Relaxed surfaces of Fe13Si4Cu2 (Cmcm)

Miller indices refer to the conventional cell with roughly a = 3.8 Å, b = 60.4 Å, c = 3.8 Å. A slab's termination, or an adsorbate's site, needn't be the most stable one. Unless it was free, the lattice is the bulk crystal's, which may come from another functional.

A (010) slab (4 Cu, 26 Fe and 8 Si atoms, net moment 49.1 μB), relaxed in RPBE:
38
Lattice="3.9415 0 0 0 3.9419 0 0 0 40.779" pbc="T T F"
Cu 2.956 0 7.098
Cu 0.985 1.971 7.137
Fe 0.985 0 8.719
Fe 2.956 1.971 8.719
Si 2.956 0 10.326
Fe 0.985 1.971 10.263
Fe 0.985 0 11.705
Fe 2.956 1.971 11.705
Fe 2.956 0 13.168
Si 0.985 1.971 13.174
Fe 0.985 0 14.615
Fe 2.956 1.971 14.615
Si 2.956 0 16.056
Fe 0.985 1.971 16.06
Fe 0.985 0 17.503
Fe 2.956 1.971 17.503
Fe 2.956 0 18.946
Si 0.985 1.971 18.948
Fe 0.985 0 20.39
Fe 2.956 1.971 20.389
Si 2.956 0 21.831
Fe 0.985 1.971 21.833
Fe 0.985 0 23.276
Fe 2.956 1.971 23.276
Fe 2.956 0 24.719
Si 0.985 1.971 24.723
Fe 0.985 0 26.164
Fe 2.956 1.971 26.164
Si 2.956 0 27.604
Fe 0.985 1.971 27.611
Fe 0.985 0 29.074
Fe 2.956 1.971 29.074
Fe 2.956 0 30.516
Si 0.985 1.971 30.453
Fe 0.985 0 32.06
Fe 2.956 1.971 32.06
Cu 2.956 0 33.642
Cu 0.985 1.971 33.681

A (010) slab with H added as an adsorbate (8 Cu, 52 Fe, 1 H and 16 Si atoms, net moment 98.4 μB), relaxed in RPBE with the first 64 atoms held:
77
Lattice="3.9415 3.9419 0 -3.9415 3.9419 0 0 0 40.779" pbc="T T F"
Cu -0.985 3.942 5.848
Cu 2.956 3.942 5.848
Cu 0.985 1.971 5.887
Cu 0.985 5.913 5.887
Fe -0.985 1.971 7.469
Fe -2.956 3.942 7.469
Fe 0.985 3.942 7.469
Fe -0.985 5.913 7.469
Fe 0.985 1.971 9.013
Fe 0.985 5.913 9.013
Si -0.985 3.942 9.076
Si 2.956 3.942 9.076
Fe -0.985 1.971 10.455
Fe -2.956 3.942 10.455
Fe 0.985 3.942 10.455
Fe -0.985 5.913 10.455
Si 0.985 1.971 11.924
Fe -0.985 3.942 11.918
Fe 2.956 3.942 11.918
Si 0.985 5.913 11.924
Fe -0.985 1.971 13.365
Fe -2.956 3.942 13.365
Fe 0.985 3.942 13.365
Fe -0.985 5.913 13.365
Fe 0.985 1.971 14.81
Si -0.985 3.942 14.806
Si 2.956 3.942 14.806
Fe 0.985 5.913 14.81
Fe -0.985 1.971 16.253
Fe -2.956 3.942 16.253
Fe 0.985 3.942 16.253
Fe -0.985 5.913 16.253
Si 0.985 1.971 17.698
Fe -0.985 3.942 17.696
Fe 2.956 3.942 17.696
Si 0.985 5.913 17.698
Fe -0.985 1.971 19.139
Fe -2.956 3.942 19.14
Fe 0.985 3.942 19.14
Fe -0.985 5.913 19.139
Fe 0.985 1.971 20.583
Si -0.985 3.942 20.581
Si 2.956 3.942 20.581
Fe 0.985 5.913 20.583
Fe -0.985 1.971 22.026
Fe -2.956 3.942 22.026
Fe 0.985 3.942 22.026
Fe -0.985 5.913 22.026
Si 0.985 1.971 23.473
Fe -0.985 3.942 23.469
Fe 2.956 3.942 23.469
Si 0.985 5.913 23.473
Fe -0.985 1.971 24.914
Fe -2.956 3.942 24.914
Fe 0.985 3.942 24.914
Fe -0.985 5.913 24.914
Fe 0.985 1.971 26.361
Si -0.985 3.942 26.354
Si 2.956 3.942 26.354
Fe 0.985 5.913 26.361
Fe -0.985 1.971 27.824
Fe -2.956 3.942 27.824
Fe 0.985 3.942 27.824
Fe -0.985 5.913 27.824
Si 0.992 1.971 29.208
Si 0.978 5.913 29.208
Fe -0.985 3.947 29.275
Fe 2.956 3.937 29.275
Fe -2.956 3.942 30.779
Fe 0.985 3.942 30.779
Fe -0.985 1.971 30.854
Fe -0.985 5.913 30.872
Cu -0.985 3.92 32.416
Cu 2.956 3.964 32.416
Cu 0.958 1.971 32.453
Cu 1.013 5.913 32.453
H -0.985 5.913 32.717

A (010) slab with CH3 added as an adsorbate (1 C, 8 Cu, 52 Fe, 3 H and 16 Si atoms, net moment 98.5 μB), relaxed in RPBE with the first 64 atoms held:
80
Lattice="3.9415 3.9419 0 -3.9415 3.9419 0 0 0 40.779" pbc="T T F"
Cu -0.985 3.942 5.848
Cu 2.956 3.942 5.848
Cu 0.985 1.971 5.887
Cu 0.985 5.913 5.887
Fe -0.985 1.971 7.469
Fe -2.956 3.942 7.469
Fe 0.985 3.942 7.469
Fe -0.985 5.913 7.469
Fe 0.985 1.971 9.013
Fe 0.985 5.913 9.013
Si -0.985 3.942 9.076
Si 2.956 3.942 9.076
Fe -0.985 1.971 10.455
Fe -2.956 3.942 10.455
Fe 0.985 3.942 10.455
Fe -0.985 5.913 10.455
Si 0.985 1.971 11.924
Fe -0.985 3.942 11.918
Fe 2.956 3.942 11.918
Si 0.985 5.913 11.924
Fe -0.985 1.971 13.365
Fe -2.956 3.942 13.365
Fe 0.985 3.942 13.365
Fe -0.985 5.913 13.365
Fe 0.985 1.971 14.81
Si -0.985 3.942 14.806
Si 2.956 3.942 14.806
Fe 0.985 5.913 14.81
Fe -0.985 1.971 16.253
Fe -2.956 3.942 16.253
Fe 0.985 3.942 16.253
Fe -0.985 5.913 16.253
Si 0.985 1.971 17.698
Fe -0.985 3.942 17.696
Fe 2.956 3.942 17.696
Si 0.985 5.913 17.698
Fe -0.985 1.971 19.139
Fe -2.956 3.942 19.14
Fe 0.985 3.942 19.14
Fe -0.985 5.913 19.139
Fe 0.985 1.971 20.583
Si -0.985 3.942 20.581
Si 2.956 3.942 20.581
Fe 0.985 5.913 20.583
Fe -0.985 1.971 22.026
Fe -2.956 3.942 22.026
Fe 0.985 3.942 22.026
Fe -0.985 5.913 22.026
Si 0.985 1.971 23.473
Fe -0.985 3.942 23.469
Fe 2.956 3.942 23.469
Si 0.985 5.913 23.473
Fe -0.985 1.971 24.914
Fe -2.956 3.942 24.914
Fe 0.985 3.942 24.914
Fe -0.985 5.913 24.914
Fe 0.985 1.971 26.361
Si -0.985 3.942 26.354
Si 2.956 3.942 26.354
Fe 0.985 5.913 26.361
Fe -0.985 1.971 27.824
Fe -2.956 3.942 27.824
Fe 0.985 3.942 27.824
Fe -0.985 5.913 27.824
Si 0.981 1.979 29.183
Fe -0.98 3.935 29.231
Si 0.972 5.93 29.236
Fe 2.964 3.933 29.306
Fe -0.953 2.013 30.794
Fe 0.939 3.915 30.796
Fe -2.857 4.059 30.834
Fe -1.098 5.808 30.838
Cu 2.98 3.914 32.272
Cu 0.949 5.954 32.317
Cu 0.908 2.048 32.597
Cu -0.901 3.851 32.599
C -0.041 3.014 34.339
H 0.696 2.227 34.624
H -0.984 2.699 34.806
H 0.329 3.937 34.808

A (010) slab (8 Cu, 52 Fe and 16 Si atoms, net moment 98.4 μB), relaxed in RPBE with the first 64 atoms held:
76
Lattice="3.9415 3.9419 0 -3.9415 3.9419 0 0 0 40.779" pbc="T T F"
Cu -0.985 3.942 5.848
Cu 2.956 3.942 5.848
Cu 0.985 1.971 5.887
Cu 0.985 5.913 5.887
Fe -0.985 1.971 7.469
Fe -2.956 3.942 7.469
Fe 0.985 3.942 7.469
Fe -0.985 5.913 7.469
Fe 0.985 1.971 9.013
Fe 0.985 5.913 9.013
Si -0.985 3.942 9.076
Si 2.956 3.942 9.076
Fe -0.985 1.971 10.455
Fe -2.956 3.942 10.455
Fe 0.985 3.942 10.455
Fe -0.985 5.913 10.455
Si 0.985 1.971 11.924
Fe -0.985 3.942 11.918
Fe 2.956 3.942 11.918
Si 0.985 5.913 11.924
Fe -0.985 1.971 13.365
Fe -2.956 3.942 13.365
Fe 0.985 3.942 13.365
Fe -0.985 5.913 13.365
Fe 0.985 1.971 14.81
Si -0.985 3.942 14.806
Si 2.956 3.942 14.806
Fe 0.985 5.913 14.81
Fe -0.985 1.971 16.253
Fe -2.956 3.942 16.253
Fe 0.985 3.942 16.253
Fe -0.985 5.913 16.253
Si 0.985 1.971 17.698
Fe -0.985 3.942 17.696
Fe 2.956 3.942 17.696
Si 0.985 5.913 17.698
Fe -0.985 1.971 19.139
Fe -2.956 3.942 19.14
Fe 0.985 3.942 19.14
Fe -0.985 5.913 19.139
Fe 0.985 1.971 20.583
Si -0.985 3.942 20.581
Si 2.956 3.942 20.581
Fe 0.985 5.913 20.583
Fe -0.985 1.971 22.026
Fe -2.956 3.942 22.026
Fe 0.985 3.942 22.026
Fe -0.985 5.913 22.026
Si 0.985 1.971 23.473
Fe -0.985 3.942 23.469
Fe 2.956 3.942 23.469
Si 0.985 5.913 23.473
Fe -0.985 1.971 24.914
Fe -2.956 3.942 24.914
Fe 0.985 3.942 24.914
Fe -0.985 5.913 24.914
Fe 0.985 1.971 26.361
Si -0.985 3.942 26.354
Si 2.956 3.942 26.354
Fe 0.985 5.913 26.361
Fe -0.985 1.971 27.824
Fe -2.956 3.942 27.824
Fe 0.985 3.942 27.824
Fe -0.985 5.913 27.824
Si 0.985 1.971 29.203
Si 0.985 5.913 29.205
Fe -0.985 3.942 29.266
Fe 2.956 3.942 29.267
Fe -0.984 1.972 30.811
Fe -2.955 3.944 30.811
Fe 0.984 3.94 30.811
Fe -0.988 5.912 30.811
Cu 0.985 1.971 32.432
Cu -0.986 3.942 32.395
Cu 2.956 3.942 32.391
Cu 0.985 5.913 32.427
